Relaxed surfaces of SbTiNi (P63mc)

Miller indices refer to the conventional cell with roughly a = 4.2 Å, c = 13.2 Å. A slab's termination, or an adsorbate's site, needn't be the most stable one. Unless it was free, the lattice is the bulk crystal's, which may come from another functional.

A (0001) slab (4 Ni, 4 Sb and 4 Ti atoms), relaxed in r2SCAN+rVV10 with the first 6 atoms held:
12
Lattice="4.1997 0 0 -2.0999 3.6371 0 0 0 26.3496" pbc="T T F"
Ti 0 2.425 10.892
Ni 0 0 11.575
Sb 2.1 1.212 12.387
Ti 0 2.425 13.962
Ni 2.1 1.212 14.906
Sb 0 0 15.692
Ti 2.1 1.212 7.615
Ni 0 2.425 8.229
Sb 0 0 9.082
Ti 2.1 1.212 17.479
Ni 0 0 18.168
Sb 0 2.425 19.135

A (0001) slab (4 Ni, 4 Sb and 4 Ti atoms), relaxed in r2SCAN+rVV10 with the first 6 atoms held:
12
Lattice="4.1997 0 0 -2.0999 3.6371 0 0 0 26.1121" pbc="T T F"
Ti 2.1 1.212 10.42
Ni 0 2.425 11.364
Sb 0 0 12.15
Ti 0 2.425 13.962
Ni 0 0 14.645
Sb 2.1 1.212 15.457
Ti 2.1 1.212 7.467
Ni 0 0 8.013
Sb 0 2.425 8.823
Ti 0 2.425 17.151
Ni 2.1 1.212 17.929
Sb 0 0 18.828

A (11-20) slab (20 Ni, 20 Sb and 20 Ti atoms), relaxed in r2SCAN+rVV10:
60
Lattice="7.2741 0 0 0 13.2247 0 0 0 23.0994" pbc="T T F"
Sb 6.126 3.285 7.147
Sb 1.149 9.898 7.147
Sb 3.606 6.549 7.18
Sb 3.669 13.161 7.18
Ti 1.256 1.688 7.472
Ni 3.665 2.487 7.525
Ti 1.186 4.945 7.528
Ni 6.091 5.825 7.547
Ti 6.018 8.3 7.472
Ni 3.609 9.1 7.525
Ti 6.088 11.557 7.528
Ni 1.183 12.437 7.547
Ti 4.852 1.756 9.387
Ni 7.257 2.568 9.417
Ti 4.859 4.88 9.365
Ti 2.422 8.368 9.387
Ni 0.017 9.181 9.417
Ti 2.415 11.493 9.365
Sb 7.25 0.055 9.512
Sb 2.42 3.332 9.474
Ni 2.442 5.853 9.468
Sb 0.024 6.668 9.512
Sb 4.854 9.944 9.474
Ni 4.832 12.466 9.468
Sb 3.619 0.014 11.55
Ti 1.216 1.817 11.55
Ni 3.651 2.508 11.55
Sb 6.039 3.322 11.55
Ti 1.2 4.912 11.55
Ni 6.053 5.833 11.55
Sb 3.655 6.626 11.55
Ti 6.058 8.429 11.55
Ni 3.623 9.12 11.55
Sb 1.235 9.934 11.55
Ti 6.074 11.525 11.55
Ni 1.221 12.445 11.55
Sb 7.25 0.055 13.587
Sb 2.42 3.332 13.625
Ni 2.442 5.853 13.631
Sb 0.024 6.668 13.587
Sb 4.854 9.944 13.625
Ni 4.832 12.466 13.631
Ti 4.852 1.756 13.713
Ni 7.257 2.568 13.683
Ti 4.859 4.88 13.734
Ti 2.422 8.368 13.713
Ni 0.017 9.181 13.683
Ti 2.415 11.493 13.734
Ti 1.256 1.688 15.627
Ni 3.665 2.487 15.574
Ti 1.186 4.945 15.572
Ni 6.091 5.825 15.552
Ti 6.018 8.3 15.627
Ni 3.609 9.1 15.574
Ti 6.088 11.557 15.572
Ni 1.183 12.437 15.552
Sb 3.606 6.549 15.919
Sb 3.669 13.161 15.919
Sb 6.126 3.285 15.953
Sb 1.149 9.898 15.953

A (10-15) slab (20 Ni, 20 Sb and 20 Ti atoms), relaxed in r2SCAN+rVV10 with the first 24 atoms held:
60
Lattice="4.1997 0 0 2.0999 22.4855 0 0 0 25.1912" pbc="T T F"
Ti 4.2 6.883 10.928
Ni 2.1 2.413 10.966
Ni 4.2 19.018 11.124
Sb 2.1 20.476 11.067
Sb 2.1 14.609 11.245
Ti 2.1 11.63 11.272
Ni 4.2 13.166 11.322
Ti 2.1 17.636 11.285
Sb 2.1 8.743 11.424
Ti 4.2 22.383 11.628
Ni 2.1 6.304 12.193
Sb 4.2 1.895 12.314
Ti 2.1 3.942 13.067
Ni 2.1 21.957 13.105
Sb 4.2 17.534 13.206
Ni 2.1 16.076 13.263
Ti 4.2 8.689 13.411
Sb 4.2 11.667 13.384
Ti 4.2 14.694 13.424
Ni 2.1 10.224 13.461
Sb 4.2 5.801 13.563
Ti 2.1 19.441 13.767
Ni 4.2 3.363 14.332
Sb 4.2 21.439 14.453
Ti 2.1 6.214 7.909
Sb 4.2 7.97 8.052
Sb 2.1 0.982 8.751
Ni 4.2 5.325 8.89
Ti 2.1 9.898 8.884
Sb 4.2 17.641 8.932
Sb 4.2 11.846 9.01
Ni 2.1 13.321 9.028
Ti 4.2 20.626 9.2
Ni 2.1 22.089 9.225
Ti 4.2 14.775 9.27
Ni 2.1 16.083 9.283
Ti 4.2 2.796 9.538
Sb 2.1 4.786 10.222
Ni 4.2 9.458 10.198
Ti 4.2 0.972 15.182
Ni 4.2 19.08 15.244
Ni 4.2 13.097 15.439
Sb 2.1 8.701 15.495
Ti 2.1 11.687 15.538
Sb 2.1 14.583 15.486
Ti 2.1 5.779 15.608
Ni 4.2 7.297 15.574
Sb 2.1 2.866 15.681
Ti 4.2 16.658 15.865
Ni 2.1 0.466 16.461
Sb 2.1 18.776 16.769
Ni 2.1 16.385 17.115
Ti 4.2 20.711 17.221
Ni 2.1 10.183 17.412
Ti 4.2 3.025 17.528
Ti 4.2 8.784 17.524
Ni 2.1 4.45 17.568
Sb 4.2 11.669 17.646
Sb 4.2 5.942 17.865
Sb 4.2 0.219 18.047

A (10-13) slab (16 Ni, 16 Sb and 16 Ti atoms), relaxed in r2SCAN+rVV10 with the first 21 atoms held:
48
Lattice="4.1997 0 0 2.0999 17.1449 0 0 0 25.2377" pbc="T T F"
Ni 2.1 9.811 10.373
Ni 2.1 13.924 10.623
Ti 4.2 12.424 10.957
Sb 4.2 1.479 11.358
Ti 2.1 3.466 11.425
Sb 4.2 5.572 11.591
Ni 2.1 0.081 11.776
Ti 2.1 7.741 11.809
Sb 4.2 9.666 11.825
Ti 2.1 15.928 12.277
Ni 4.2 3.422 12.961
Sb 2.1 12.987 12.994
Ni 4.2 7.497 13.179
Ni 4.2 11.609 13.428
Ti 2.1 10.109 13.763
Ti 4.2 1.151 14.23
Sb 4.2 16.31 14.163
Sb 2.1 3.257 14.396
Ti 4.2 5.427 14.615
Sb 2.1 7.351 14.631
Ni 2.1 14.912 14.582
Sb 4.2 0.374 7.342
Ni 4.2 7.778 7.672
Ni 4.2 16.106 7.992
Ti 2.1 14.856 8.287
Sb 2.1 3.785 8.439
Ni 4.2 13.42 8.441
Sb 2.1 7.86 8.748
Ti 4.2 5.678 8.764
Sb 2.1 11.988 8.77
Ni 4.2 2.391 8.993
Ti 4.2 10.131 9.026
Ti 2.1 1.017 9.374
Ni 2.1 5.721 10.21
Sb 4.2 15.276 10.293
Ti 4.2 13.618 15.074
Ni 2.1 1.144 15.737
Sb 4.2 10.658 15.792
Ni 2.1 5.189 15.996
Ni 2.1 9.291 16.233
Ti 4.2 7.805 16.489
Ti 4.2 15.949 16.9
Ti 2.1 3.108 17.243
Sb 2.1 14.087 17.18
Sb 4.2 0.992 17.273
Ni 4.2 12.617 17.325
Sb 4.2 5.209 17.587
Ti 2.1 11.268 17.613
